Relaxed structures from a DFT study of these cases:
- MoCl5 adsorbed on a full inhibitor layer of benzenethiol (bound by PhSH + NH2* → C6H5S* + NH3; 3.4 per nm²) on amorphous Si3N4 with 4.3 NH2 and 4.3 NH per nm²
- the reaction [C6H5S]* + MoCl5 → Cl* + [C6H5S]MoCl4 at a full inhibitor layer of benzenethiol (bound by PhSH + NH2* → C6H5S* + NH3; 3.4 per nm²) on amorphous Si3N4 with 4.3 NH2 and 4.3 NH per nm²
- the reaction N-H* + MoCl5 → N-MoCl4* + HCl at a full inhibitor layer of benzenethiol (bound by PhSH + NH2* → C6H5S* + NH3; 3.4 per nm²) on amorphous Si3N4 with 4.3 NH2 and 4.3 NH per nm²
- MoCl5 adsorbed on a full inhibitor layer of benzenethiol (bound by PhSH + NH2* → C6H5S* + NH3; 3.4 per nm²), less one molecule per cell, on amorphous Si3N4 with 4.3 NH2 and 4.3 NH per nm²
- the reaction N-H* + MoCl5 → N-MoCl4* + HCl at a full inhibitor layer of benzenethiol (bound by PhSH + NH2* → C6H5S* + NH3; 3.4 per nm²), less one molecule per cell, on amorphous Si3N4 with 4.3 NH2 and 4.3 NH per nm²
- the reaction [C6H5S]* + MoCl5 → Cl* + [C6H5S]MoCl4 at a full inhibitor layer of benzenethiol (bound by PhSH + NH2* → C6H5S* + NH3; 3.4 per nm²), less one molecule per cell, on amorphous Si3N4 with 4.3 NH2 and 4.3 NH per nm²

They can include metastable forms and reference structures, such as a clean host or a free molecule. Learned potentials proposed many of the starting structures, and made any amorphous part.

A slab (C24Cl5H40MoN42S4Si31, net moment 1 μB), relaxed in r2SCAN+rVV10 with the first 39 atoms held:
147
Lattice="10.7284 0 0 0.5929 10.8538 0 0 0 30" pbc="T T F"
H 2.188 4.547 6
H 5.754 2.33 6.18
H 10.494 4.261 6.169
H 3.997 7.335 6.398
H 6.981 8.052 6.418
H 3.483 2.948 6.589
H 6.258 10.457 6.727
H 5.228 4.859 6.786
Si 1.007 4.577 6.898
H 1.956 8.568 7.009
H 10.335 1.802 7.178
N 3.734 6.919 7.282
Si 5.192 1.868 7.478
N 3.711 2.662 7.536
N 8.811 6.255 7.483
H 2.967 10.382 7.474
N 5.474 0.144 7.553
H 8.732 0.884 7.606
H 11.187 8.916 7.608
N 0.959 6.191 7.706
Si 7.428 7.49 7.714
N 8.138 0.096 7.828
Si 4.791 5.75 7.882
Si 2.231 7.385 7.867
N 10.335 8.554 8.019
N 1.193 3.546 8.275
Si 10.277 6.88 8.401
N 3.258 10.443 8.433
Si 10.619 2.415 8.501
N 6.178 6.616 8.522
Si 6.697 0.455 8.707
N 6.376 2.136 8.839
Si 2.889 3.427 8.774
Si 9.291 9.658 8.783
Si 8.696 4.95 8.914
N 7.897 8.588 8.904
N 9.094 3.269 8.985
N 3.942 4.813 9.137
N 2.371 7.853 9.543
Si 2.26 0.8 9.617
N 0.541 1.141 9.554
Si 3.477 9.259 9.634
Si 7.491 3.031 9.839
N 9.798 5.956 9.77
N 7.268 4.742 9.882
N 3.063 2.278 10.02
N 4.981 8.644 10.024
Si 6.643 8.92 10.04
Si 6.426 6.201 10.219
N 7.104 10.533 10.339
N 9.644 10.534 10.308
Si 3.932 5.082 10.828
N 3.414 10.558 10.807
Si 10.518 0.292 10.898
Si 1.978 7.065 11.101
N 7.028 7.593 11.098
N 5.007 6.285 11.226
N 2.319 5.339 11.302
Si 10.056 5.763 11.427
N 7.761 2.475 11.468
Si 8.427 10.331 11.505
Si 4.711 7.936 11.636
N 0.962 9.715 11.617
Si 3.637 2.448 11.654
N 4.633 3.796 11.674
N 11.109 7.088 11.67
N 10.558 4.128 11.777
N 3.04 7.996 12.136
N 4.736 1.246 12.182
N 10.477 1.397 12.253
Si 9.432 2.814 12.282
N 8.958 8.854 12.336
Si 4.367 10.696 12.255
Si 1.449 4.253 12.388
Si 10.637 8.577 12.388
Si 6.442 1.739 12.531
N 8.756 6.031 12.491
Si 7.927 7.494 12.534
N 2.213 2.698 12.648
H 4.873 4.116 12.61
N 5.273 9.277 12.611
Si 2.128 9.347 12.84
N 7.379 0.368 12.886
H 8.595 5.294 13.178
Si 1.239 1.363 13.272
N 2.93 10.82 13.323
H 5.532 9.174 13.589
H 7.915 10.691 13.744
N 9.051 3.394 13.828
N 0.857 8.735 13.845
S 1.152 5.231 14.302
S 6.081 2.864 14.365
H 8.288 3.046 14.388
H 9.801 3.778 14.391
S 6.808 7.407 14.375
H 0.949 7.916 14.435
H 3.962 0.996 15.076
S 0.365 1.607 15.244
H 2.845 7.368 15.204
C 2.649 5.223 15.266
C 6.045 1.418 15.412
H 9.189 8.75 15.385
H 2.723 3.099 15.509
C 8.113 6.888 15.477
C 4.875 0.677 15.561
C 3.212 6.447 15.641
C 3.154 4.045 15.809
H 7.255 4.943 15.763
C 9.145 7.761 15.822
H 1.48 9.671 15.815
H 8.134 1.575 15.94
C 8.059 5.614 16.038
C 7.216 1.01 16.056
C 5.482 10.368 16.323
H 4.567 9.798 16.421
C 1.292 0.79 16.529
C 4.238 6.484 16.577
C 1.898 10.253 16.627
C 10.117 7.351 16.727
C 4.174 4.092 16.751
C 7.808 10.705 16.823
C 9.042 5.211 16.934
H 4.667 7.439 16.86
H 10.908 8.038 17.001
C 6.649 9.95 16.95
C 4.713 5.309 17.148
H 4.543 3.168 17.183
C 10.07 6.078 17.285
H 8.72 10.391 17.317
H 9.004 4.213 17.358
H 1.72 2.641 17.537
H 6.661 9.041 17.541
C 1.767 1.561 17.593
H 2.404 8.559 17.841
C 2.398 9.643 17.772
H 5.502 5.338 17.89
H 10.833 5.762 17.986
C 2.262 0.941 18.735
C 2.88 10.409 18.827
Cl 9.435 1.795 18.871
Cl 5.563 1.597 19.407
H 2.608 1.55 19.561
H 3.263 9.93 19.72
Cl 7.462 4.119 19.865
Mo 7.641 1.833 20.227
Cl 8.379 10.381 20.397
Cl 7.879 2.108 22.418

A slab (C24Cl5H40MoN42S4Si31, net moment 1 μB), relaxed in r2SCAN+rVV10 with the first 39 atoms held:
147
Lattice="10.7284 0 0 0.5929 10.8538 0 0 0 30" pbc="T T F"
H 2.188 4.547 6
H 5.754 2.33 6.18
H 10.494 4.261 6.169
H 3.997 7.335 6.398
H 6.981 8.052 6.418
H 3.483 2.948 6.589
H 6.258 10.457 6.727
H 5.228 4.859 6.786
Si 1.007 4.577 6.898
H 1.956 8.568 7.009
H 10.335 1.802 7.178
N 3.734 6.919 7.282
Si 5.192 1.868 7.478
N 3.711 2.662 7.536
N 8.811 6.255 7.483
H 2.967 10.382 7.474
N 5.474 0.144 7.553
H 8.732 0.884 7.606
H 11.187 8.916 7.608
N 0.959 6.191 7.706
Si 7.428 7.49 7.714
N 8.138 0.096 7.828
Si 4.791 5.75 7.882
Si 2.231 7.385 7.867
N 10.335 8.554 8.019
N 1.193 3.546 8.275
Si 10.277 6.88 8.401
N 3.258 10.443 8.433
Si 10.619 2.415 8.501
N 6.178 6.616 8.522
Si 6.697 0.455 8.707
N 6.376 2.136 8.839
Si 2.889 3.427 8.774
Si 9.291 9.658 8.783
Si 8.696 4.95 8.914
N 7.897 8.588 8.904
N 9.094 3.269 8.985
N 3.942 4.813 9.137
N 2.371 7.853 9.543
Si 2.259 0.799 9.617
N 0.54 1.142 9.555
Si 3.478 9.259 9.634
Si 7.492 3.031 9.839
N 9.799 5.955 9.771
N 7.269 4.741 9.883
N 3.063 2.278 10.019
N 4.98 8.642 10.024
Si 6.642 8.919 10.041
Si 6.425 6.2 10.219
N 7.104 10.531 10.339
N 9.645 10.531 10.31
Si 3.934 5.084 10.828
N 3.414 10.558 10.807
Si 10.519 0.29 10.899
Si 1.977 7.067 11.1
N 7.031 7.59 11.096
N 5.008 6.285 11.228
N 2.321 5.341 11.304
Si 10.055 5.762 11.427
N 7.765 2.475 11.468
Si 8.426 10.326 11.505
Si 4.707 7.936 11.637
N 0.961 9.713 11.618
Si 3.642 2.448 11.651
N 4.636 3.796 11.67
N 11.109 7.088 11.67
N 10.559 4.127 11.779
N 3.038 7.996 12.139
N 4.738 1.246 12.182
N 10.481 1.395 12.256
Si 9.435 2.811 12.286
N 8.955 8.85 12.34
Si 4.368 10.696 12.254
Si 1.451 4.252 12.383
Si 10.634 8.577 12.388
Si 6.447 1.736 12.529
N 8.757 6.027 12.494
Si 7.924 7.488 12.536
N 2.218 2.7 12.647
H 4.885 4.112 12.605
N 5.273 9.276 12.611
Si 2.126 9.348 12.844
N 7.382 0.364 12.885
H 8.596 5.291 13.182
Si 1.243 1.365 13.273
N 2.93 10.82 13.323
H 5.538 9.175 13.587
H 7.924 10.693 13.747
N 9.065 3.387 13.836
N 0.849 8.74 13.847
S 1.144 5.246 14.296
S 6.106 2.864 14.36
H 8.321 3.018 14.41
H 9.818 3.776 14.391
S 6.793 7.384 14.371
H 0.936 7.922 14.437
H 3.937 1.028 14.969
S 0.41 1.637 15.259
C 2.634 5.285 15.264
C 6.01 1.41 15.392
H 2.876 3.162 15.372
H 2.658 7.441 15.352
H 9.184 8.724 15.367
C 4.825 0.686 15.483
C 8.092 6.872 15.484
C 3.233 4.118 15.731
C 3.098 6.524 15.722
H 7.214 4.94 15.807
C 9.132 7.74 15.815
H 1.271 9.701 15.904
H 8.074 1.536 16.018
C 7.147 0.978 16.081
C 8.026 5.608 16.068
C 5.38 10.364 16.221
H 4.453 9.806 16.267
C 1.353 0.782 16.511
C 4.247 4.186 16.678
C 4.122 6.582 16.656
C 10.104 7.331 16.721
C 1.81 10.255 16.663
C 7.686 10.664 16.83
C 6.512 9.921 16.891
C 9.005 5.209 16.971
H 4.472 7.548 17.003
H 10.904 8.013 16.981
H 4.684 3.268 17.057
C 4.692 5.413 17.15
C 10.047 6.068 17.297
H 2.067 2.6 17.406
H 8.948 4.221 17.414
H 8.571 10.326 17.355
C 2.003 1.524 17.497
H 6.489 8.998 17.459
C 2.334 9.628 17.788
H 5.481 5.458 17.89
H 2.22 8.556 17.906
H 10.814 5.753 17.995
C 2.538 0.886 18.61
Cl 9.574 1.575 18.779
C 2.999 10.366 18.761
Cl 6.755 3.061 19.03
H 3.049 1.472 19.365
H 3.403 9.873 19.638
Cl 6.239 0.188 20.3
Mo 7.983 1.604 20.372
Cl 9.19 0.002 21.516
Cl 8.127 3.077 22.022

A slab (C24Cl5H40MoN42S4Si31, net moment 1.1 μB), relaxed in r2SCAN+rVV10 with the first 39 atoms held:
147
Lattice="10.7284 0 0 0.5929 10.8538 0 0 0 30" pbc="T T F"
H 2.188 4.547 6
H 5.754 2.33 6.18
H 10.494 4.261 6.169
H 3.997 7.335 6.398
H 6.981 8.052 6.418
H 3.483 2.948 6.589
H 6.258 10.457 6.727
H 5.228 4.859 6.786
Si 1.007 4.577 6.898
H 1.956 8.568 7.009
H 10.335 1.802 7.178
N 3.734 6.919 7.282
Si 5.192 1.868 7.478
N 3.711 2.662 7.536
N 8.811 6.255 7.483
H 2.967 10.382 7.474
N 5.474 0.144 7.553
H 8.732 0.884 7.606
H 11.187 8.916 7.608
N 0.959 6.191 7.706
Si 7.428 7.49 7.714
N 8.138 0.096 7.828
Si 4.791 5.75 7.882
Si 2.231 7.385 7.867
N 10.335 8.554 8.019
N 1.193 3.546 8.275
Si 10.277 6.88 8.401
N 3.258 10.443 8.433
Si 10.619 2.415 8.501
N 6.178 6.616 8.522
Si 6.697 0.455 8.707
N 6.376 2.136 8.839
Si 2.889 3.427 8.774
Si 9.291 9.658 8.783
Si 8.696 4.95 8.914
N 7.897 8.588 8.904
N 9.094 3.269 8.985
N 3.942 4.813 9.137
N 2.371 7.853 9.543
Si 2.259 0.8 9.617
N 0.54 1.142 9.555
Si 3.478 9.26 9.635
Si 7.492 3.032 9.838
N 9.799 5.955 9.771
N 7.269 4.741 9.885
N 3.062 2.279 10.021
N 4.98 8.646 10.028
Si 6.641 8.919 10.039
Si 6.424 6.2 10.217
N 7.104 10.532 10.338
N 9.645 10.535 10.308
Si 3.933 5.082 10.828
N 3.409 10.559 10.809
Si 10.519 0.292 10.898
Si 1.978 7.064 11.099
N 7.028 7.592 11.098
N 5.008 6.284 11.227
N 2.319 5.338 11.303
Si 10.054 5.763 11.427
N 7.763 2.473 11.468
Si 8.427 10.331 11.502
Si 4.71 7.936 11.635
N 0.961 9.716 11.619
Si 3.637 2.447 11.653
N 4.633 3.795 11.673
N 11.108 7.088 11.667
N 10.556 4.127 11.777
N 3.038 7.994 12.138
N 4.734 1.245 12.185
N 10.478 1.395 12.256
Si 9.433 2.812 12.285
N 8.957 8.855 12.335
Si 4.365 10.695 12.253
Si 1.447 4.252 12.386
Si 10.635 8.576 12.385
Si 6.443 1.737 12.524
N 8.758 6.033 12.496
Si 7.927 7.495 12.533
H 4.873 4.115 12.609
N 5.271 9.275 12.616
N 2.213 2.698 12.65
Si 2.126 9.345 12.841
N 7.381 0.368 12.886
H 8.595 5.296 13.183
Si 1.24 1.36 13.274
N 2.93 10.817 13.327
H 5.491 9.166 13.604
H 7.891 10.674 13.73
N 9.061 3.389 13.835
N 0.853 8.729 13.845
S 1.143 5.238 14.296
S 6.09 2.868 14.358
H 8.309 3.034 14.405
H 9.814 3.78 14.39
S 6.808 7.411 14.379
H 0.951 7.899 14.418
H 3.929 1.069 15.092
H 2.817 7.396 15.197
S 0.389 1.612 15.259
C 2.639 5.249 15.257
C 6.028 1.419 15.396
H 9.227 8.692 15.383
H 2.732 3.128 15.495
C 8.094 6.864 15.489
C 4.836 0.718 15.566
C 3.192 6.478 15.632
C 3.157 4.075 15.797
H 7.182 4.945 15.786
C 9.149 7.709 15.832
H 8.133 1.491 15.88
H 1.318 9.658 15.851
C 7.196 0.964 16.013
C 8.001 5.597 16.063
C 5.408 10.411 16.331
H 4.473 9.879 16.446
C 1.31 0.748 16.521
C 4.217 6.524 16.568
C 1.81 10.215 16.639
C 4.175 4.129 16.741
C 10.104 7.279 16.746
C 7.758 10.655 16.774
H 4.637 7.482 16.851
C 6.571 9.947 16.931
C 8.964 5.175 16.973
H 10.915 7.944 17.016
C 4.702 5.352 17.138
H 4.551 3.207 17.171
H 8.676 10.284 17.214
C 10.016 6.015 17.317
H 8.89 4.184 17.408
C 1.896 1.49 17.548
H 1.928 2.569 17.482
H 6.563 9.035 17.517
C 2.313 9.582 17.77
H 5.494 5.391 17.876
H 2.239 8.503 17.858
H 10.77 5.683 18.022
C 2.408 0.846 18.669
Cl 9.54 1.472 18.695
C 2.913 10.319 18.786
Cl 6.737 2.812 19.018
H 2.87 1.432 19.455
H 3.305 9.82 19.664
Mo 7.748 1.027 20.039
Cl 9.047 9.703 19.981
Cl 5.64 0.173 20.263
Cl 8.309 1.754 22.028

A slab (C24H40N42S4Si31), relaxed in r2SCAN+rVV10 with the first 39 atoms held:
141
Lattice="10.7284 0 0 0.5929 10.8538 0 0 0 27.5" pbc="T T F"
H 2.188 4.547 6
H 5.754 2.33 6.18
H 10.494 4.261 6.169
H 3.997 7.335 6.398
H 6.981 8.052 6.417
H 3.483 2.948 6.589
H 6.258 10.457 6.727
H 5.228 4.859 6.786
Si 1.007 4.577 6.898
H 1.956 8.568 7.009
H 10.335 1.802 7.178
N 3.734 6.919 7.282
Si 5.192 1.868 7.478
N 3.711 2.662 7.536
N 8.811 6.255 7.483
H 2.967 10.382 7.474
N 5.474 0.144 7.553
H 8.732 0.884 7.605
H 11.187 8.916 7.608
N 0.959 6.191 7.706
Si 7.428 7.49 7.714
N 8.138 0.096 7.828
Si 4.791 5.75 7.882
Si 2.231 7.385 7.867
N 10.335 8.554 8.019
N 1.193 3.546 8.275
Si 10.277 6.88 8.401
N 3.258 10.443 8.433
Si 10.619 2.415 8.501
N 6.178 6.616 8.522
Si 6.697 0.455 8.707
N 6.376 2.136 8.839
Si 2.889 3.427 8.774
Si 9.291 9.658 8.783
Si 8.696 4.95 8.914
N 7.897 8.588 8.904
N 9.094 3.269 8.985
N 3.942 4.813 9.137
N 2.371 7.853 9.543
Si 2.258 0.8 9.616
N 0.539 1.142 9.554
Si 3.479 9.26 9.635
Si 7.493 3.031 9.839
N 9.798 5.955 9.771
N 7.272 4.741 9.889
N 3.06 2.279 10.021
N 4.98 8.647 10.027
Si 6.64 8.92 10.038
Si 6.424 6.2 10.215
N 7.103 10.533 10.339
N 9.644 10.536 10.31
Si 3.934 5.082 10.827
N 3.403 10.561 10.809
Si 10.52 0.291 10.898
Si 1.979 7.063 11.099
N 7.028 7.592 11.097
N 5.009 6.282 11.228
N 2.32 5.337 11.303
Si 10.054 5.763 11.427
N 7.766 2.47 11.468
Si 8.425 10.335 11.504
Si 4.713 7.936 11.63
N 0.961 9.714 11.617
Si 3.638 2.447 11.652
N 4.633 3.795 11.673
N 11.11 7.086 11.67
N 10.557 4.128 11.78
N 3.041 7.992 12.136
N 4.735 1.245 12.184
Si 4.366 10.694 12.247
N 10.481 1.394 12.256
Si 9.436 2.81 12.283
N 8.957 8.858 12.339
Si 1.45 4.251 12.386
Si 10.636 8.576 12.386
Si 6.443 1.74 12.528
N 8.761 6.036 12.5
Si 7.928 7.497 12.531
H 4.869 4.117 12.61
N 5.272 9.275 12.614
N 2.216 2.697 12.652
Si 2.129 9.344 12.836
N 7.382 0.372 12.894
H 8.593 5.296 13.182
Si 1.244 1.359 13.273
N 2.933 10.815 13.327
H 5.486 9.166 13.602
H 7.876 10.67 13.732
N 9.066 3.386 13.835
N 0.858 8.726 13.843
S 6.091 2.891 14.349
S 1.156 5.226 14.305
H 8.33 3.008 14.409
H 9.823 3.776 14.386
S 6.804 7.412 14.375
H 0.956 7.895 14.415
H 4.009 0.95 14.973
H 2.867 7.357 15.175
S 0.396 1.604 15.261
C 2.655 5.215 15.265
C 6.047 1.472 15.43
H 9.142 8.806 15.409
C 4.901 0.684 15.525
H 2.72 3.093 15.528
C 8.104 6.921 15.493
C 3.229 6.439 15.623
C 3.156 4.039 15.819
H 7.285 4.958 15.773
C 9.113 7.816 15.847
H 1.449 9.648 15.765
H 8.085 1.735 16.092
C 8.07 5.648 16.06
C 7.183 1.138 16.171
C 5.503 10.401 16.324
H 4.61 9.792 16.374
C 1.326 0.739 16.514
C 4.261 6.481 16.551
C 1.904 10.199 16.579
C 4.18 4.09 16.756
H 4.702 7.435 16.817
C 10.087 7.427 16.76
C 7.173 0.013 16.986
C 9.046 5.271 16.975
H 10.866 8.128 17.032
C 4.729 5.309 17.134
C 6.635 10.062 17.054
H 4.547 3.166 17.19
C 10.058 6.157 17.325
H 9.02 4.275 17.405
H 8.656 10.608 17.549
C 1.854 1.47 17.579
H 1.835 2.552 17.55
H 2.407 8.464 17.732
H 6.642 9.168 17.669
C 2.425 9.549 17.691
H 5.528 5.346 17.865
H 10.826 5.859 18.03
C 2.38 0.811 18.685
C 2.964 10.277 18.746
H 2.79 1.39 19.504
H 3.367 9.766 19.612

A slab (C24Cl5H40MoN42S4Si31, net moment 1 μB), relaxed in r2SCAN+rVV10 with the first 39 atoms held:
147
Lattice="10.7284 0 0 0.5929 10.8538 0 0 0 30" pbc="T T F"
H 2.188 4.547 6
H 5.754 2.33 6.18
H 10.494 4.261 6.169
H 3.997 7.335 6.398
H 6.981 8.052 6.417
H 3.483 2.948 6.589
H 6.258 10.457 6.727
H 5.228 4.859 6.786
Si 1.007 4.577 6.898
H 1.956 8.568 7.009
H 10.335 1.802 7.178
N 3.734 6.919 7.282
Si 5.192 1.868 7.478
N 3.711 2.662 7.536
N 8.811 6.255 7.483
H 2.967 10.382 7.474
N 5.474 0.144 7.553
H 8.732 0.884 7.606
H 11.187 8.916 7.608
N 0.959 6.191 7.706
Si 7.428 7.49 7.714
N 8.138 0.096 7.828
Si 4.791 5.75 7.882
Si 2.231 7.385 7.867
N 10.335 8.554 8.019
N 1.193 3.546 8.275
Si 10.277 6.88 8.401
N 3.258 10.443 8.433
Si 10.619 2.415 8.501
N 6.178 6.616 8.522
Si 6.697 0.455 8.707
N 6.376 2.136 8.839
Si 2.889 3.427 8.774
Si 9.291 9.658 8.783
Si 8.696 4.95 8.914
N 7.897 8.588 8.904
N 9.094 3.269 8.985
N 3.942 4.813 9.137
N 2.371 7.853 9.543
Si 2.237 0.796 9.608
N 0.515 1.152 9.596
Si 3.469 9.259 9.635
N 9.831 5.917 9.787
Si 7.502 3.041 9.867
N 7.264 4.742 9.87
N 3.071 2.258 9.982
N 4.97 8.647 10.005
Si 6.625 8.921 10.024
Si 6.421 6.2 10.211
N 7.093 10.53 10.333
N 9.622 10.51 10.34
Si 3.919 5.108 10.813
N 3.373 10.562 10.8
Si 10.49 0.283 10.938
Si 1.952 7.078 11.086
N 7.037 7.595 11.075
N 2.272 5.345 11.209
N 5.003 6.298 11.216
Si 10.055 5.746 11.466
Si 8.387 10.282 11.527
Si 3.651 2.459 11.59
N 7.784 2.558 11.555
N 4.627 3.814 11.643
Si 4.7 7.948 11.621
N 11.096 7.075 11.723
N 0.92 9.71 11.664
N 10.578 4.163 12.043
N 4.729 1.261 12.133
N 3.029 8.024 12.09
Si 4.356 10.706 12.207
N 10.475 1.375 12.35
Si 9.456 2.795 12.442
Si 1.565 4.296 12.449
N 8.664 5.971 12.43
N 8.926 8.824 12.425
Si 6.415 1.732 12.522
N 2.214 2.68 12.542
Si 7.875 7.46 12.541
Si 10.619 8.557 12.455
H 4.818 4.132 12.593
N 5.263 9.305 12.562
Si 2.127 9.337 12.843
N 7.273 0.326 12.854
Si 1.306 1.385 13.232
H 8.703 5.459 13.303
N 2.923 10.82 13.312
H 5.563 9.174 13.52
H 7.528 0.029 13.791
S 2.68 5.503 13.938
N 0.895 8.692 13.874
S 6.457 7.028 14.145
N 9.112 3.023 14.183
H 4.362 0.488 14.34
S 6.089 2.876 14.36
H 8.056 2.977 14.376
H 1.056 7.864 14.435
Cl 10.409 5.65 15.014
C 4.83 0.549 15.299
S 1.134 2.184 15.286
H 9.044 7.841 15.407
Cl 9.263 10.422 15.438
H 1.112 10.134 15.532
C 5.671 1.618 15.584
H 3.826 3.371 15.636
C 2.876 5.289 15.689
C 6.979 7.423 15.793
Mo 9.715 3.598 15.913
H 4.448 9.642 16.016
H 2.049 7.238 16.06
C 8.28 7.726 16.158
H 8.795 0.568 16.321
C 3.567 4.219 16.251
C 5.115 10.46 16.266
C 1.552 10.502 16.446
C 2.555 6.386 16.494
H 4.992 6.988 16.489
C 1.39 0.96 16.561
Cl 7.812 4.603 16.606
C 6.003 7.249 16.775
C 6.139 1.774 16.884
H 6.744 2.622 17.147
Cl 9.225 1.872 17.508
C 8.61 7.857 17.5
H 1.26 8.655 17.471
C 1.645 9.665 17.549
C 5.627 10.587 17.549
C 3.919 4.243 17.595
C 1.957 1.425 17.744
Cl 0.378 4.28 17.667
H 2.294 2.446 17.82
C 2.893 6.397 17.84
H 9.63 8.102 17.769
C 5.826 0.829 17.854
H 4.467 3.408 18.012
C 6.345 7.363 18.112
H 5.394 9.849 18.304
C 3.573 5.323 18.397
H 2.636 7.253 18.45
C 7.65 7.669 18.484
C 2.177 10.122 18.748
C 2.049 0.574 18.836
H 6.223 0.96 18.854
H 5.582 7.207 18.866
H 3.842 5.33 19.446
H 7.917 7.754 19.53
H 2.225 9.469 19.612
H 2.48 0.943 19.758

A slab (C24Cl4H39MoN42S4Si31, net moment 1 μB), relaxed in r2SCAN+rVV10 with the first 39 atoms held:
145
Lattice="10.7284 0 0 0.5929 10.8538 0 0 0 30" pbc="T T F"
H 2.188 4.547 6
H 5.754 2.33 6.18
H 10.494 4.261 6.169
H 3.997 7.335 6.398
H 6.981 8.052 6.417
H 3.483 2.948 6.589
H 6.258 10.457 6.727
H 5.228 4.859 6.786
Si 1.007 4.577 6.898
H 1.956 8.568 7.009
H 10.335 1.802 7.178
N 3.734 6.919 7.282
Si 5.192 1.868 7.478
N 3.711 2.662 7.536
N 8.811 6.255 7.483
H 2.967 10.382 7.474
N 5.474 0.144 7.553
H 8.732 0.884 7.606
H 11.187 8.916 7.608
N 0.959 6.191 7.706
Si 7.428 7.49 7.714
N 8.138 0.096 7.828
Si 4.791 5.75 7.882
Si 2.231 7.385 7.867
N 10.335 8.554 8.019
N 1.193 3.546 8.275
Si 10.277 6.88 8.401
N 3.258 10.443 8.433
Si 10.619 2.415 8.501
N 6.178 6.616 8.522
Si 6.697 0.455 8.707
N 6.376 2.136 8.839
Si 2.889 3.427 8.774
Si 9.291 9.658 8.783
Si 8.696 4.95 8.914
N 7.897 8.588 8.904
N 9.094 3.269 8.985
N 3.942 4.813 9.137
N 2.371 7.853 9.543
Si 2.243 0.798 9.608
N 0.521 1.153 9.589
Si 3.47 9.26 9.636
N 9.829 5.919 9.782
Si 7.496 3.037 9.861
N 7.264 4.739 9.872
N 3.079 2.258 9.983
N 4.973 8.651 10.016
Si 6.631 8.917 10.031
Si 6.42 6.197 10.21
N 7.097 10.528 10.344
N 9.624 10.525 10.337
Si 3.922 5.105 10.816
N 3.377 10.564 10.801
Si 10.497 0.289 10.93
Si 1.954 7.079 11.088
N 7.048 7.583 11.064
N 2.278 5.349 11.215
N 5.004 6.297 11.222
N 7.774 2.524 11.536
Si 10.06 5.747 11.457
Si 8.398 10.304 11.529
Si 3.659 2.452 11.595
N 4.631 3.81 11.644
Si 4.691 7.946 11.625
N 0.923 9.71 11.646
N 11.094 7.081 11.712
N 10.591 4.163 12.006
N 4.736 1.247 12.142
N 3.022 8.027 12.1
Si 4.347 10.701 12.22
N 10.473 1.381 12.334
Si 9.458 2.809 12.398
Si 1.566 4.293 12.446
N 8.671 5.964 12.424
Si 10.61 8.564 12.431
N 8.917 8.835 12.408
Si 6.422 1.729 12.546
N 2.22 2.679 12.541
Si 7.884 7.456 12.525
H 4.822 4.124 12.596
N 5.265 9.294 12.579
Si 2.112 9.342 12.849
N 7.358 0.361 12.906
Si 1.3 1.391 13.228
H 8.762 5.494 13.32
N 2.916 10.819 13.318
H 5.467 9.112 13.556
H 7.913 10.715 13.784
N 0.851 8.726 13.865
S 2.634 5.507 13.952
N 9.073 3.133 14.083
S 6.552 7.044 14.191
H 4.698 0.243 14.273
H 8.042 2.965 14.31
S 6.056 2.874 14.372
H 0.966 7.927 14.477
H 8.75 8.953 15.043
Cl 10.302 5.763 15.137
C 4.909 0.471 15.296
S 1.069 2.19 15.262
H 0.641 10.263 15.461
C 5.574 1.65 15.603
C 2.813 5.348 15.714
C 7.066 7.781 15.72
H 3.667 3.382 15.785
Mo 9.589 3.594 15.857
C 8.144 8.644 15.888
H 2.109 7.367 15.963
H 4.541 9.555 16.023
C 3.434 4.275 16.346
C 5.08 10.457 16.291
C 2.55 6.509 16.449
C 1.15 10.536 16.375
C 1.175 0.918 16.504
Cl 7.77 4.672 16.699
H 5.474 6.703 16.686
Cl 8.837 1.611 16.818
C 6.312 7.377 16.824
C 5.813 1.957 16.94
H 6.321 2.87 17.203
C 8.467 9.085 17.167
H 0.693 8.683 17.341
H 9.292 9.773 17.293
C 1.176 9.649 17.442
C 5.338 10.754 17.62
C 1.812 1.276 17.687
Cl 0.218 4.001 17.694
C 3.754 4.357 17.697
H 2.308 2.231 17.769
C 2.878 6.585 17.794
C 5.406 1.078 17.934
C 6.665 7.801 18.094
H 4.232 3.515 18.179
H 2.676 7.499 18.337
C 7.746 8.655 18.272
C 3.475 5.504 18.427
H 5.018 10.077 18.399
C 1.76 10.02 18.65
C 1.78 0.405 18.767
H 6.086 7.456 18.944
H 5.621 1.325 18.968
H 8.02 8.998 19.263
H 3.73 5.556 19.479
H 1.73 9.345 19.498
H 2.252 0.698 19.698
